Relaxed crystal structures

In3AsSe3 (Pmn21), relaxed in r2SCAN+rVV10:
{"group": "Pmn2_1", "cell": {"a": 4.16, "b": 16.591, "c": 5.913}, "sites": [["In", "2a", 0, 0.066, 0.01], ["In", "2a", 0, 0.5657, 0.0014], ["In", "2a", 0, 0.8004, 0.002], ["As", "2a", 0, 0.933, 0.246], ["Se", "2a", 0, 0.2041, 0.2235], ["Se", "2a", 0, 0.4283, 0.2221], ["Se", "2a", 0, 0.6828, 0.2737]]}

NaIn3Se3 (Pnnm), relaxed in r2SCAN+rVV10:
{"group": "Pnnm", "cell": {"a": 14.944, "b": 12.328, "c": 4.054}, "sites": [["In", "4g", 0.7105, 0.346, 0], ["In", "4g", 0.8136, 0.5349, 0], ["In", "4g", 0.9722, 0.6476, 0], ["Na", "4g", 0.4212, 0.3801, 0], ["Se", "4g", 0.9133, 0.8595, 0], ["Se", "4g", 0.7739, 0.1456, 0], ["Se", "4g", 0.4175, 0.1483, 0]]}

In3AsSe3 (Pm), relaxed in r2SCAN+rVV10:
{"group": "Pm", "cell": {"a": 7.208, "b": 4.144, "c": 6.83, "beta": 90.03}, "sites": [["In", "1a", 0.35, 0, 0], ["In", "1b", 0.8416, 0.5, 0.0227], ["In", "1b", 0.1567, 0.5, 0.4786], ["As", "1b", 0.1741, 0.5, 0.8667], ["Se", "1a", 0.371, 0, 0.3838], ["Se", "1a", 0.6818, 0, 0.8462], ["Se", "1b", 0.8167, 0.5, 0.391]]}

In3SbSe3 (Pm), relaxed in r2SCAN+rVV10:
{"group": "Pm", "cell": {"a": 7.422, "b": 4.256, "c": 7.07, "beta": 90.2}, "sites": [["In", "1a", 0.364, 0, 0.008], ["In", "1b", 0.8384, 0.5, 0.0295], ["In", "1b", 0.1587, 0.5, 0.46], ["Sb", "1b", 0.1769, 0.5, 0.8592], ["Se", "1a", 0.3659, 0, 0.3793], ["Se", "1a", 0.6861, 0, 0.8633], ["Se", "1b", 0.8248, 0.5, 0.3868]]}

Tl3BiSe3 (R3m), relaxed in r2SCAN:
{"group": "R3m", "cell": {"a": 9.86, "c": 7.993}, "sites": [["Tl", "9b", 0.1283, -0.1283, 0.58], ["Bi", "3a", 0, 0, 0.1403], ["Se", "9b", 0.1367, -0.1367, -0.0274]]}
